Relaxed point defects in Na3SbS4 (P-421c)

Each is one defect in a periodic cell, named by the atoms that it adds and removes. Nearby atoms may have rearranged, and its site needn't be the most stable one. Unless it was free, the lattice is the bulk crystal's, which may come from another functional.

One Na vacancy (Na47S64Sb16, charge -1), loosely relaxed in r2SCAN+rVV10:
127
Lattice="0 0 -14.5461 0 14.1345 -7.2731 14.1345 0 -7.2731" pbc="T T T"
Na 14.129 10.599 -26.012
Sb 14.12 14.122 -25.444
Na 10.604 14.128 -24.943
S 12.894 12.564 -24.181
S 11.816 9.077 -23.155
S 9.376 12.091 -23.153
Na 7.052 10.58 -22.376
Sb 10.606 3.561 -21.822
Na 7.07 7.101 -21.83
Na 14.046 7.057 -21.836
Sb 10.599 10.588 -21.836
Na 14.067 14.043 -21.782
Na 7.088 14.093 -21.829
Na 10.57 7.062 -21.32
Na 3.558 14.108 -21.346
Na 10.57 14.119 -21.274
S 12.111 4.808 -20.545
S 9.096 9.373 -20.509
S 5.032 11.804 -20.506
S 12.11 11.801 -20.514
S 8.545 5.869 -19.556
S 12.65 1.214 -19.51
S 5.547 8.304 -19.513
S 12.575 8.29 -19.488
S 1.5 12.925 -19.508
S 8.623 12.865 -19.47
Na 7.062 10.593 -18.713
Na 7.208 3.508 -18.647
Na 3.568 3.511 -18.184
Na 11.224 3.516 -18.171
Sb 7.054 7.068 -18.209
Sb 14.102 7.054 -18.207
Na 3.531 10.642 -18.187
Na 10.598 10.602 -18.192
Sb 7.093 14.11 -18.202
Na 3.516 7.047 -17.666
Na 10.583 7.029 -17.675
S 5.854 5.558 -16.878
S 1.215 8.572 -16.869
S 8.28 8.554 -16.87
S 5.843 12.631 -16.874
S 12.92 12.601 -16.855
S 8.294 1.418 -16.807
S 12.922 5.61 -16.792
S 4.778 2.023 -15.899
S 2.312 4.978 -15.892
S 9.404 4.974 -15.923
S 4.751 9.082 -15.887
S 11.807 9.094 -15.886
S 2.323 12.091 -15.889
S 9.375 12.104 -15.871
S 11.831 1.947 -15.8
Na 0.01 10.576 -15.103
Na 7.06 10.598 -15.096
Na 7.065 3.516 -15.048
Na 14.112 3.502 -15.039
Na 0.018 3.52 -14.902
Na 7.026 7.043 -14.553
Sb 3.536 10.593 -14.563
Sb 10.596 10.594 -14.558
Na 0.004 0 -14.532
Sb 3.561 3.507 -14.546
Sb 10.583 3.492 -14.542
Na 10.59 7.039 -14.06
Na 3.503 7.05 -14.075
S 2.053 2.221 -13.294
S 5.061 4.794 -13.296
S 9.057 2.32 -13.227
S 12.066 4.728 -13.208
S 2.043 9.376 -13.228
S 9.095 9.364 -13.243
S 5.042 11.815 -13.244
S 12.095 11.812 -13.232
S 1.444 5.912 -12.352
S 5.622 1.144 -12.319
S 12.627 8.281 -12.254
S 12.625 1.195 -12.216
S 8.516 5.831 -12.246
S 5.548 8.283 -12.239
S 1.493 12.891 -12.243
S 8.567 12.894 -12.249
Na 7.059 10.584 -11.469
Na 14.114 3.519 -11.375
Na 0.012 10.575 -11.45
Na 6.761 3.546 -11.338
Na 10.466 3.502 -10.915
Na 1.754 3.589 -10.919
Sb 7.064 7.089 -10.903
Sb 14.124 7.066 -10.915
Na 3.536 10.536 -10.922
Na 10.594 10.585 -10.919
Sb 0.003 14.111 -10.903
Sb 7.072 14.098 -10.9
Na 3.521 6.929 -10.451
Na 3.561 0.129 -10.437
Na 10.584 7.034 -10.412
Na 3.544 14.12 -10.4
Na 10.618 0.001 -10.343
S 8.273 1.499 -9.59
S 12.911 5.573 -9.577
S 1.224 8.551 -9.627
S 8.317 8.618 -9.636
S 5.837 12.578 -9.604
S 5.872 5.648 -9.501
S 1.202 1.323 -9.399
S 4.794 2.003 -8.561
S 11.83 2.056 -8.602
S 9.355 5.025 -8.62
S 4.74 9.064 -8.608
S 2.318 12.08 -8.615
S 2.273 5.06 -8.542
Na 0.005 10.581 -7.823
Na 7.08 3.543 -7.74
Na 7.059 0.021 -7.287
Sb 3.547 3.521 -7.289
Na 0.027 7.061 -7.281
Sb 3.536 10.579 -7.285
Na 3.521 0.005 -6.786
Na 3.547 7.049 -6.751
Na 10.615 0.019 -6.729
S 2.028 9.375 -5.953
S 2.05 2.32 -5.933
S 9.138 2.322 -5.931
S 5.034 4.742 -5.942
S 5.593 1.206 -4.952
S 1.489 5.84 -4.958
S 1.223 1.471 -2.3
